Relaxed structures: Rh(111) on ZnTiO3(0001) (ilmenite structure)

The metal film is strained to fit the substrate, and the learned potential PET-MAD placed it. DFT then relaxed the substrate's upper half and the film's two nearest planes, with the rest of the film rigid.

The substrate's slab alone (48 O, 16 Ti and 16 Zn atoms), relaxed in r2SCAN+rVV10:
80
Lattice="10.1192 0 0 -5.0596 8.7635 0 0 0 27.1113" pbc="T T F"
Zn 0.001 0.003 5.5
Zn 5.06 0.003 5.5
Zn -2.529 4.385 5.5
Zn 2.53 4.385 5.5
O 0.886 1.63 5.746
O 5.946 1.63 5.746
O -1.561 2.807 5.749
O 3.498 2.807 5.749
O 0.681 4.337 5.747
O 5.741 4.337 5.747
O -1.644 6.012 5.746
O 3.416 6.012 5.746
O -4.091 7.189 5.749
O 0.969 7.189 5.749
O -1.849 8.719 5.747
O 3.211 8.719 5.747
Ti 2.531 1.464 6.578
Ti 7.59 1.464 6.578
Ti 0.001 5.846 6.578
Ti 5.06 5.846 6.578
Ti 0 2.924 7.065
Ti 5.059 2.924 7.065
Ti -2.53 7.306 7.065
Ti 2.529 7.306 7.065
O 1.817 0.059 7.935
O 6.876 0.059 7.935
O 4.108 1.545 7.933
O 9.168 1.545 7.933
O 1.673 2.784 7.934
O 6.732 2.784 7.934
O -0.713 4.441 7.935
O 4.347 4.441 7.935
O 1.578 5.926 7.933
O 6.638 5.926 7.933
O -0.857 7.166 7.934
O 4.202 7.166 7.934
Zn 0 0 8.788
Zn 5.06 0 8.788
Zn -2.53 4.382 8.788
Zn 2.53 4.382 8.788
Zn 2.529 1.461 9.489
Zn 7.589 1.461 9.489
Zn -0.001 5.842 9.489
Zn 5.059 5.842 9.489
O 0.716 1.402 10.367
O 5.775 1.402 10.367
O -1.675 3.06 10.366
O 3.385 3.06 10.366
O 0.956 4.301 10.366
O 6.015 4.301 10.366
O -1.814 5.784 10.367
O 3.246 5.784 10.367
O -4.204 7.441 10.366
O 0.855 7.441 10.366
O -1.574 8.683 10.366
O 3.485 8.683 10.366
Ti -0.001 2.921 11.237
Ti 5.058 2.921 11.237
Ti -2.531 7.303 11.237
Ti 2.529 7.303 11.237
Ti 5.058 -0.001 11.718
Ti 10.118 -0.001 11.718
Ti 2.528 4.381 11.718
Ti 7.588 4.381 11.718
O -0.682 1.508 12.544
O 4.377 1.508 12.544
O 1.562 3.037 12.544
O 6.622 3.037 12.544
O -0.884 4.216 12.544
O 4.175 4.216 12.544
O -3.212 5.89 12.544
O 1.847 5.89 12.544
O -0.968 7.419 12.544
O 4.092 7.419 12.544
O -3.414 8.598 12.544
O 1.645 8.598 12.544
Zn 2.528 1.46 12.782
Zn 7.588 1.46 12.782
Zn -0.002 5.842 12.782
Zn 5.058 5.842 12.782

The strained film alone (52 Rh atoms), relaxed in r2SCAN+rVV10:
52
Lattice="10.1192 0 0 -5.0596 8.7635 0 0 0 27.1113" pbc="T T F"
Rh 4.35 0.057 15.252
Rh 7.075 0.731 15.252
Rh -0.32 1.405 15.252
Rh 2.404 2.079 15.252
Rh 5.129 2.753 15.252
Rh 7.853 3.427 15.252
Rh 0.458 4.102 15.252
Rh 3.183 4.776 15.252
Rh 5.907 5.45 15.252
Rh -1.488 6.124 15.252
Rh 1.237 6.798 15.252
Rh 3.961 7.472 15.252
Rh -3.434 8.146 15.252
Rh 8.632 0.281 17.341
Rh 1.237 0.955 17.341
Rh 3.961 1.629 17.341
Rh 6.686 2.304 17.341
Rh -0.709 2.978 17.341
Rh 2.015 3.652 17.341
Rh 4.74 4.326 17.341
Rh -2.655 5 17.341
Rh 0.069 5.674 17.341
Rh 2.794 6.348 17.341
Rh 5.518 7.022 17.341
Rh -1.877 7.697 17.341
Rh 0.848 8.371 17.341
Rh 2.793 0.506 19.418
Rh 5.518 1.18 19.418
Rh 8.242 1.854 19.418
Rh 0.847 2.529 19.418
Rh 3.572 3.203 19.418
Rh 6.296 3.877 19.418
Rh -1.099 4.551 19.418
Rh 1.626 5.225 19.418
Rh 4.35 5.899 19.418
Rh -3.045 6.573 19.418
Rh -0.32 7.247 19.418
Rh 2.404 7.921 19.418
Rh 5.128 8.596 19.418
Rh 4.35 0.057 21.605
Rh 7.074 0.731 21.605
Rh -0.321 1.405 21.605
Rh 2.404 2.079 21.605
Rh 5.128 2.753 21.605
Rh 7.853 3.427 21.605
Rh 0.458 4.102 21.605
Rh 3.182 4.776 21.605
Rh 5.907 5.45 21.605
Rh -1.488 6.124 21.605
Rh 1.236 6.798 21.605
Rh 3.961 7.472 21.605
Rh -3.434 8.146 21.605
